Relaxed structures from a DFT study of RuAl (Pm-3m); in shear on (110) along [1-11]

They can include metastable forms, forms that only their symmetry keeps from distorting, and reference structures, such as a clean host or a free molecule. Many lattices were held, and may come from another functional.

The crystal (RuAl), relaxed in r2SCAN with its shear strain held at 1.4% and its other strains free:
{"group": "P-1", "cell": {"a": 2.962, "b": 2.981, "c": 3.0, "alpha": 89.75, "beta": 89.99, "gamma": 89.75}, "sites": [["Al", "1h", 0.5, 0.5, 0.5], ["Ru", "1a", 0, 0, 0]]}

The crystal (RuAl), relaxed in r2SCAN with its shear strain held at 3.5% and its other strains free:
{"group": "P-1", "cell": {"a": 2.935, "b": 2.98, "c": 3.03, "alpha": 89.39, "beta": 89.93, "gamma": 89.35}, "sites": [["Al", "1h", 0.5, 0.5, 0.5], ["Ru", "1a", 0, 0, 0]]}

The crystal (RuAl), relaxed in r2SCAN with its shear strain held at 7% and its other strains free:
{"group": "P-1", "cell": {"a": 2.894, "b": 2.977, "c": 3.083, "alpha": 88.8, "beta": 89.71, "gamma": 88.64}, "sites": [["Al", "1h", 0.5, 0.5, 0.5], ["Ru", "1a", 0, 0, 0]]}

The crystal (RuAl), relaxed in r2SCAN with its shear strain held at 10.5% and its other strains free:
{"group": "P-1", "cell": {"a": 2.858, "b": 2.971, "c": 3.138, "alpha": 88.23, "beta": 89.34, "gamma": 87.87}, "sites": [["Al", "1h", 0.5, 0.5, 0.5], ["Ru", "1a", 0, 0, 0]]}

The crystal (RuAl), relaxed in r2SCAN with its shear strain held at 14% and its other strains free:
{"group": "P-1", "cell": {"a": 2.83, "b": 2.962, "c": 3.196, "alpha": 87.65, "beta": 88.83, "gamma": 86.97}, "sites": [["Al", "1h", 0.5, 0.5, 0.5], ["Ru", "1a", 0, 0, 0]]}

The crystal (RuAl), relaxed in r2SCAN with its shear strain held at 17.5% and its other strains free:
{"group": "P-1", "cell": {"a": 2.806, "b": 2.951, "c": 3.255, "alpha": 87.11, "beta": 88.19, "gamma": 85.97}, "sites": [["Al", "1h", 0.5, 0.5, 0.5], ["Ru", "1a", 0, 0, 0]]}

The crystal (RuAl), relaxed in r2SCAN with its shear strain held at 21% and its other strains free:
{"group": "P-1", "cell": {"a": 2.788, "b": 2.94, "c": 3.315, "alpha": 86.56, "beta": 87.43, "gamma": 84.85}, "sites": [["Al", "1h", 0.5, 0.5, 0.5], ["Ru", "1a", 0, 0, 0]]}

The crystal (RuAl), relaxed in r2SCAN with its shear strain held at 28% and its other strains free:
{"group": "P-1", "cell": {"a": 2.768, "b": 2.915, "c": 3.435, "alpha": 85.46, "beta": 85.72, "gamma": 82.26}, "sites": [["Al", "1h", 0.5, 0.5, 0.5], ["Ru", "1a", 0, 0, 0]]}

The crystal (RuAl), relaxed in r2SCAN with its shear strain held at 24.5% and its other strains free:
{"group": "P-1", "cell": {"a": 2.775, "b": 2.929, "c": 3.373, "alpha": 85.97, "beta": 86.58, "gamma": 83.59}, "sites": [["Al", "1h", 0.5, 0.5, 0.5], ["Ru", "1a", 0, 0, 0]]}

The crystal (RuAl), relaxed in PBEsol with its shear strain held at 1.4% and its other strains free:
{"group": "P-1", "cell": {"a": 2.958, "b": 2.977, "c": 2.996, "alpha": 89.76, "beta": 89.99, "gamma": 89.76}, "sites": [["Al", "1h", 0.5, 0.5, 0.5], ["Ru", "1a", 0, 0, 0]]}

The crystal (RuAl), relaxed in PBEsol with its shear strain held at 3.5% and its other strains free:
{"group": "P-1", "cell": {"a": 2.931, "b": 2.976, "c": 3.027, "alpha": 89.42, "beta": 89.93, "gamma": 89.38}, "sites": [["Al", "1h", 0.5, 0.5, 0.5], ["Ru", "1a", 0, 0, 0]]}

The crystal (RuAl), relaxed in PBEsol with its shear strain held at 7% and its other strains free:
{"group": "P-1", "cell": {"a": 2.888, "b": 2.973, "c": 3.08, "alpha": 88.87, "beta": 89.72, "gamma": 88.7}, "sites": [["Al", "1h", 0.5, 0.5, 0.5], ["Ru", "1a", 0, 0, 0]]}

The crystal (RuAl), relaxed in PBEsol with its shear strain held at 10.5% and its other strains free:
{"group": "P-1", "cell": {"a": 2.852, "b": 2.967, "c": 3.136, "alpha": 88.33, "beta": 89.38, "gamma": 87.95}, "sites": [["Al", "1h", 0.5, 0.5, 0.5], ["Ru", "1a", 0, 0, 0]]}

The crystal (RuAl), relaxed in PBEsol with its shear strain held at 14% and its other strains free:
{"group": "P-1", "cell": {"a": 2.822, "b": 2.958, "c": 3.195, "alpha": 87.79, "beta": 88.9, "gamma": 87.11}, "sites": [["Al", "1h", 0.5, 0.5, 0.5], ["Ru", "1a", 0, 0, 0]]}

The crystal (RuAl), relaxed in PBEsol with its shear strain held at 17.5% and its other strains free:
{"group": "P-1", "cell": {"a": 2.797, "b": 2.946, "c": 3.256, "alpha": 87.27, "beta": 88.29, "gamma": 86.18}, "sites": [["Al", "1h", 0.5, 0.5, 0.5], ["Ru", "1a", 0, 0, 0]]}

The crystal (RuAl), relaxed in PBEsol with its shear strain held at 21% and its other strains free:
{"group": "P-1", "cell": {"a": 2.778, "b": 2.933, "c": 3.318, "alpha": 86.76, "beta": 87.59, "gamma": 85.15}, "sites": [["Al", "1h", 0.5, 0.5, 0.5], ["Ru", "1a", 0, 0, 0]]}

The crystal (RuAl), relaxed in PBEsol with its shear strain held at 28% and its other strains free:
{"group": "P-1", "cell": {"a": 2.742, "b": 2.887, "c": 3.467, "alpha": 86.36, "beta": 86.6, "gamma": 83.49}, "sites": [["Al", "1h", 0.5, 0.5, 0.5], ["Ru", "1a", 0, 0, 0]]}

The crystal (RuAl), relaxed in PBEsol with its shear strain held at 26.25% and its other strains free:
{"group": "P-1", "cell": {"a": 2.754, "b": 2.908, "c": 3.418, "alpha": 86.18, "beta": 86.58, "gamma": 83.61}, "sites": [["Al", "1h", 0.5, 0.5, 0.5], ["Ru", "1a", 0, 0, 0]]}

The crystal (RuAl), relaxed in PBEsol with its shear strain held at 24.5% and its other strains free:
{"group": "P-1", "cell": {"a": 2.763, "b": 2.92, "c": 3.38, "alpha": 86.25, "beta": 86.82, "gamma": 84.02}, "sites": [["Al", "1h", 0.5, 0.5, 0.5], ["Ru", "1a", 0, 0, 0]]}

The crystal (RuAl), relaxed in RPBE with its shear strain held at 1.4% and its other strains free:
{"group": "P-1", "cell": {"a": 3.001, "b": 3.02, "c": 3.04, "alpha": 89.76, "beta": 89.99, "gamma": 89.75}, "sites": [["Al", "1h", 0.5, 0.5, 0.5], ["Ru", "1a", 0, 0, 0]]}

The crystal (RuAl), relaxed in RPBE with its shear strain held at 3.5% and its other strains free:
{"group": "P-1", "cell": {"a": 2.974, "b": 3.02, "c": 3.071, "alpha": 89.41, "beta": 89.93, "gamma": 89.37}, "sites": [["Al", "1h", 0.5, 0.5, 0.5], ["Ru", "1a", 0, 0, 0]]}

The crystal (RuAl), relaxed in RPBE with its shear strain held at 7% and its other strains free:
{"group": "P-1", "cell": {"a": 2.932, "b": 3.016, "c": 3.125, "alpha": 88.84, "beta": 89.72, "gamma": 88.68}, "sites": [["Al", "1h", 0.5, 0.5, 0.5], ["Ru", "1a", 0, 0, 0]]}

The crystal (RuAl), relaxed in RPBE with its shear strain held at 10.5% and its other strains free:
{"group": "P-1", "cell": {"a": 2.895, "b": 3.01, "c": 3.181, "alpha": 88.28, "beta": 89.36, "gamma": 87.92}, "sites": [["Al", "1h", 0.5, 0.5, 0.5], ["Ru", "1a", 0, 0, 0]]}

The crystal (RuAl), relaxed in RPBE with its shear strain held at 14% and its other strains free:
{"group": "P-1", "cell": {"a": 2.865, "b": 3.001, "c": 3.241, "alpha": 87.73, "beta": 88.86, "gamma": 87.07}, "sites": [["Al", "1h", 0.5, 0.5, 0.5], ["Ru", "1a", 0, 0, 0]]}

The crystal (RuAl), relaxed in RPBE with its shear strain held at 17.5% and its other strains free:
{"group": "P-1", "cell": {"a": 2.841, "b": 2.99, "c": 3.302, "alpha": 87.18, "beta": 88.23, "gamma": 86.11}, "sites": [["Al", "1h", 0.5, 0.5, 0.5], ["Ru", "1a", 0, 0, 0]]}

The crystal (RuAl), relaxed in RPBE with its shear strain held at 21% and its other strains free:
{"group": "P-1", "cell": {"a": 2.822, "b": 2.978, "c": 3.364, "alpha": 86.64, "beta": 87.49, "gamma": 85.06}, "sites": [["Al", "1h", 0.5, 0.5, 0.5], ["Ru", "1a", 0, 0, 0]]}

The crystal (RuAl), relaxed in RPBE with its shear strain held at 28% and its other strains free:
{"group": "P-1", "cell": {"a": 2.791, "b": 2.94, "c": 3.504, "alpha": 85.95, "beta": 86.22, "gamma": 83.07}, "sites": [["Al", "1h", 0.5, 0.5, 0.5], ["Ru", "1a", 0, 0, 0]]}

The crystal (RuAl), relaxed in RPBE with its shear strain held at 26.25% and its other strains free:
{"group": "P-1", "cell": {"a": 2.803, "b": 2.958, "c": 3.458, "alpha": 85.85, "beta": 86.27, "gamma": 83.3}, "sites": [["Al", "1h", 0.5, 0.5, 0.5], ["Ru", "1a", 0, 0, 0]]}

The crystal (RuAl), relaxed in RPBE with its shear strain held at 24.5% and its other strains free:
{"group": "P-1", "cell": {"a": 2.808, "b": 2.966, "c": 3.425, "alpha": 86.07, "beta": 86.66, "gamma": 83.87}, "sites": [["Al", "1h", 0.5, 0.5, 0.5], ["Ru", "1a", 0, 0, 0]]}
